Relaxed point defects in AlAgO2 (P63/mmc)

Each is one defect in a periodic cell, named by the atoms that it adds and removes. Nearby atoms may have rearranged, and its site needn't be the most stable one. Unless it was free, the lattice is the bulk crystal's, which may come from another functional.

One O vacancy (Ag24Al24O47), relaxed in PBEsol:
95
Lattice="-8.6449 -4.9911 0 8.6449 -4.9911 0 0 0 12.1891" pbc="T T T"
Al -1.514 -7.445 0.001
Al 1.514 -7.445 0.001
Al -5.769 -4.988 0.024
Al 0 -4.998 0.024
Al 5.769 -4.988 0.024
Al 0 -0.084 0.001
O -2.882 -3.327 0.948
O 2.882 -3.327 0.948
O -4.332 -5.817 0.954
O -1.468 -5.806 0.957
O 1.468 -5.806 0.957
O 4.332 -5.817 0.954
O -5.735 -3.313 0.957
O 0 -3.338 0.954
O 5.735 -3.313 0.957
O -1.442 -0.864 0.957
O 1.442 -0.864 0.957
Ag 0 -8.319 2.483
Ag -2.882 -3.327 3.048
Ag 2.882 -3.327 3.048
Ag -2.847 -8.317 3.059
Ag 2.847 -8.317 3.059
Ag -1.425 -5.854 3.059
Ag 1.425 -5.854 3.059
Ag -7.223 -5.794 3.059
Ag -4.324 -5.822 3.052
Ag 4.324 -5.822 3.052
Ag 7.223 -5.794 3.059
Ag 0 -3.329 3.052
O 0 -8.319 5.124
O -7.199 -5.822 5.144
O -4.322 -5.823 5.139
O -1.438 -5.819 5.144
O 1.438 -5.819 5.144
O 4.322 -5.823 5.139
O 7.199 -5.822 5.144
O -5.761 -3.332 5.144
O -2.882 -3.327 5.138
O 0 -3.327 5.139
O 2.882 -3.327 5.138
O 5.761 -3.332 5.144
Al 0 -9.953 6.073
Al -4.317 -7.488 6.092
Al -1.415 -7.502 6.073
Al 1.415 -7.502 6.073
Al 4.317 -7.488 6.092
Al -5.766 -4.99 6.102
Al -2.878 -4.995 6.092
Al 0 -4.994 6.102
Al 2.878 -4.995 6.092
Al 5.766 -4.99 6.102
Al -1.44 -2.49 6.092
Al 1.44 -2.49 6.092
O -2.876 -6.658 7.046
O 2.876 -6.658 7.046
O 0 -1.657 7.046
O 0 -6.646 7.069
O -7.197 -4.164 7.069
O -4.317 -4.162 7.054
O -1.441 -4.154 7.054
O 1.441 -4.154 7.054
O 4.317 -4.162 7.054
O 7.197 -4.164 7.069
O -2.886 -1.667 7.054
O 2.886 -1.667 7.054
Ag -5.766 -6.651 9.136
Ag -2.881 -6.655 9.124
Ag 2.881 -6.655 9.124
Ag 5.766 -6.651 9.136
Ag -4.327 -4.159 9.136
Ag -1.439 -4.163 9.136
Ag 1.439 -4.163 9.136
Ag 4.327 -4.159 9.136
Ag 0 -1.663 9.124
Ag -1.431 -9.145 9.178
Ag 1.431 -9.145 9.178
Ag 0 -6.666 9.178
O -5.778 -6.644 11.225
O -2.903 -6.643 11.218
O 2.903 -6.643 11.218
O 5.778 -6.644 11.225
O -4.339 -4.152 11.225
O -1.439 -4.177 11.225
O 1.439 -4.177 11.225
O 4.339 -4.152 11.225
O 0 -1.688 11.218
O -1.381 -9.116 11.331
O 1.381 -9.116 11.331
O 0 -6.724 11.331
Al -2.9 -4.978 12.183
Al 2.9 -4.978 12.183
Al -4.302 -2.486 12.183
Al -1.443 -2.518 12.183
Al 1.443 -2.518 12.183
Al 4.302 -2.486 12.183
